Relaxed structures: In0.3125Al0.6875As0.375Sb0.625/In0.375Al0.625As0.4375Sb0.5625 on InP(001)

Each layer is strained to the substrate's lattice, and an alloy is one quasirandom cell.

A superlattice of the two layers (Al33As20In15Sb28), relaxed in r2SCAN:
96
Lattice="8.3226 0 0 0 8.3226 0 0 0 37.7401" pbc="T T T"
Al 4.057 0.034 0.84
Al 0.112 0.111 0.775
Al 0.124 4.06 0.848
Al 4.037 4.123 0.917
Sb 6.254 0.045 2.303
As 2.073 0.13 2.288
As 2.077 4.032 2.372
Sb 6.241 4.123 2.364
In 2.115 6.271 3.781
Al 2.097 2.052 3.866
Al 6.141 6.269 3.872
Al 6.231 2.058 4.002
As 4.138 1.993 5.349
As 0.03 2.063 5.272
Sb 8.219 6.243 5.42
As 4.222 6.345 5.377
Al 4.188 0.009 6.847
In 4.189 4.17 6.877
In 8.29 0.136 7.041
In 8.283 4.011 7.022
Sb 2.219 8.28 8.585
Sb 6.09 0.051 8.713
Sb 2.117 4.213 8.691
Sb 6.185 4.11 8.825
Al 2.096 6.281 10.269
Al 6.229 6.275 10.321
Al 6.087 2.047 10.443
In 2.183 2.052 10.38
Sb 0.033 6.276 11.916
Sb 4.133 6.262 11.936
As 4.217 2.061 12.011
Sb 8.239 2.055 11.975
Al 4.1 4.053 13.42
Al 4.091 0.11 13.483
Al 0.07 4.169 13.531
Al 0.083 0.001 13.598
As 2.128 4.03 14.883
As 2.125 0.132 14.974
Sb 6.194 4.159 15.033
Sb 6.204 0.017 15.085
In 2.21 6.206 16.373
Al 2.101 2.124 16.471
Al 6.073 6.234 16.638
Al 6.234 2.106 16.685
As 0.065 2.188 17.927
As 4.104 2.107 18.002
Sb 8.298 6.144 17.998
As 4.161 6.225 18.16
Al 4.105 0.053 19.427
In 0.107 0.105 19.522
Al 4.189 4.108 19.51
Al 8.295 4.039 19.55
As 6.237 4.062 20.881
Sb 6.152 0.035 21.041
Sb 2.083 4.115 21.16
Sb 2.225 0.042 21.294
In 6.196 6.066 22.57
In 6.27 2.198 22.738
Al 2.125 6.199 22.781
Al 2.016 2.122 22.897
As 0.035 2.137 24.326
Sb 0.015 6.225 24.318
Sb 4.114 2.211 24.461
Sb 4.145 6.088 24.457
In 8.25 0.112 25.986
In 4.26 0.003 26.076
In 0.017 4.091 26.089
Al 4.167 4.131 26.215
As 2.173 4.09 27.645
As 6.17 4.122 27.64
As 6.275 0.065 27.734
Sb 2.068 0.034 27.754
Al 6.218 6.233 28.962
Al 6.222 2.123 29.147
Al 2.118 6.076 29.065
Al 2.109 2.219 29.25
As 8.3 2.236 30.53
Sb 8.297 6.086 30.538
As 4.19 2.138 30.64
Sb 4.195 6.219 30.678
In 0.056 0.084 32.018
Al 4.135 0.146 32.102
Al 4.265 4.042 32.227
Al 8.218 4.051 32.19
Sb 6.202 0.025 33.689
Sb 2.057 4.104 33.736
As 6.263 4.076 33.66
Sb 2.144 0.061 33.832
In 6.233 6.119 35.316
Al 2.089 6.214 35.316
In 6.351 2.143 35.44
Al 1.975 2.116 35.467
Sb 4.078 2.115 37.008
Sb 0.103 6.219 37.033
Sb 4.057 6.205 37.05
As 0.108 2.112 37.063
